Relaxed structures: Ir(111) on HfGeO4(001) (scheelite structure)

The metal film is strained to fit the substrate, and the learned potential PET-MAD placed it. DFT then relaxed the substrate's upper half and the film's two nearest planes, with the rest of the film rigid.

The substrate's slab alone (16 Ge, 16 Hf and 64 O atoms), relaxed in r2SCAN+rVV10:
96
Lattice="4.8457 0 0 0 19.3826 0 0 0 29.2414" pbc="T T F"
O 1.046 1.183 5.5
O 3.799 3.662 5.5
O 1.046 6.029 5.5
O 3.799 8.507 5.5
O 1.046 10.874 5.5
O 3.799 13.353 5.5
O 1.046 15.72 5.5
O 3.799 18.198 5.5
Ge 0 2.422 6.219
Ge 0 7.268 6.219
Ge 0 12.114 6.219
Ge 0 16.959 6.219
Hf 2.423 0 6.467
Hf 2.423 4.845 6.467
Hf 2.423 9.691 6.467
Hf 2.423 14.537 6.467
O 3.605 1.541 7.173
O 1.24 3.304 7.172
O 3.605 6.387 7.173
O 1.24 8.149 7.172
O 3.605 11.232 7.173
O 1.24 12.995 7.172
O 3.605 16.078 7.173
O 1.24 17.841 7.172
O 1.325 0.839 8.188
O 3.52 4.006 8.188
O 1.325 5.685 8.188
O 3.52 8.852 8.188
O 1.325 10.53 8.188
O 3.52 13.697 8.188
O 1.325 15.376 8.188
O 3.52 18.543 8.188
Ge 0 0 9.004
Hf 2.423 2.423 9.004
Ge 0 4.846 9.004
Hf 2.423 7.268 9.004
Ge 0 9.691 9.004
Hf 2.423 12.114 9.004
Ge 0 14.537 9.004
Hf 2.423 16.96 9.004
O 4.01 1.3 9.866
O 0.836 3.546 9.866
O 4.01 6.145 9.866
O 0.836 8.392 9.866
O 4.01 10.991 9.866
O 0.836 13.237 9.866
O 4.01 15.837 9.866
O 0.836 18.083 9.866
O 1.587 1.314 10.798
O 3.259 3.531 10.798
O 1.587 6.16 10.798
O 3.259 8.377 10.798
O 1.587 11.005 10.798
O 3.259 13.223 10.798
O 1.587 15.851 10.798
O 3.259 18.068 10.798
Ge 2.422 -0.001 11.643
Hf 0 2.422 11.646
Ge 2.422 4.845 11.643
Hf 0 7.268 11.646
Ge 2.422 9.691 11.643
Hf 0 12.114 11.646
Ge 2.422 14.536 11.643
Hf 0 16.959 11.646
O 3.75 0.838 12.457
O 1.095 4.007 12.457
O 3.75 5.684 12.457
O 1.095 8.853 12.457
O 3.75 10.529 12.457
O 1.095 13.698 12.457
O 3.75 15.375 12.457
O 1.095 18.544 12.457
O 1.182 1.541 13.481
O 3.663 3.304 13.481
O 1.182 6.387 13.481
O 3.663 8.149 13.481
O 1.182 11.232 13.481
O 3.663 12.995 13.481
O 1.182 16.078 13.481
O 3.663 17.841 13.481
Hf 4.845 -0.001 14.184
Hf 4.845 4.845 14.184
Hf 4.845 9.691 14.184
Hf 4.845 14.536 14.184
Ge 2.422 2.422 14.433
Ge 2.422 7.268 14.433
Ge 2.422 12.114 14.432
Ge 2.422 16.959 14.433
O 3.468 1.182 15.15
O 1.376 3.663 15.15
O 3.468 6.028 15.15
O 1.376 8.508 15.15
O 3.468 10.873 15.15
O 1.376 13.354 15.15
O 3.468 15.719 15.15
O 1.376 18.2 15.15

The strained film alone (56 Ir atoms), relaxed in r2SCAN+rVV10:
56
Lattice="4.8457 0 0 0 19.3826 0 0 0 29.2414" pbc="T T F"
Ir 0.318 0.633 17.433
Ir 2.74 2.018 17.433
Ir 0.318 3.402 17.433
Ir 2.74 4.787 17.433
Ir 0.318 6.171 17.433
Ir 2.74 7.555 17.433
Ir 0.318 8.94 17.433
Ir 2.74 10.325 17.433
Ir 0.318 11.709 17.433
Ir 2.74 13.093 17.433
Ir 0.318 14.478 17.433
Ir 2.74 15.862 17.433
Ir 0.318 17.247 17.433
Ir 2.74 18.631 17.433
Ir 1.926 0.634 19.573
Ir 4.349 2.019 19.573
Ir 1.926 3.403 19.573
Ir 4.349 4.788 19.573
Ir 1.926 6.172 19.573
Ir 4.349 7.557 19.573
Ir 1.926 8.941 19.573
Ir 4.349 10.326 19.573
Ir 1.926 11.71 19.573
Ir 4.349 13.095 19.573
Ir 1.926 14.479 19.573
Ir 4.349 15.864 19.573
Ir 1.926 17.248 19.573
Ir 4.349 18.633 19.573
Ir 3.536 0.636 21.729
Ir 1.113 2.02 21.729
Ir 3.536 3.405 21.729
Ir 1.113 4.789 21.729
Ir 3.536 6.174 21.729
Ir 1.113 7.558 21.729
Ir 3.536 8.943 21.729
Ir 1.113 10.327 21.729
Ir 3.536 11.711 21.729
Ir 1.113 13.096 21.729
Ir 3.536 14.48 21.729
Ir 1.113 15.865 21.729
Ir 3.536 17.249 21.729
Ir 1.113 18.634 21.729
Ir 0.305 0.636 23.943
Ir 2.728 2.02 23.943
Ir 0.305 3.405 23.943
Ir 2.728 4.789 23.943
Ir 0.305 6.174 23.943
Ir 2.728 7.558 23.943
Ir 0.305 8.943 23.943
Ir 2.728 10.327 23.943
Ir 0.305 11.711 23.943
Ir 2.728 13.096 23.943
Ir 0.305 14.48 23.943
Ir 2.728 15.865 23.943
Ir 0.305 17.249 23.943
Ir 2.728 18.634 23.943
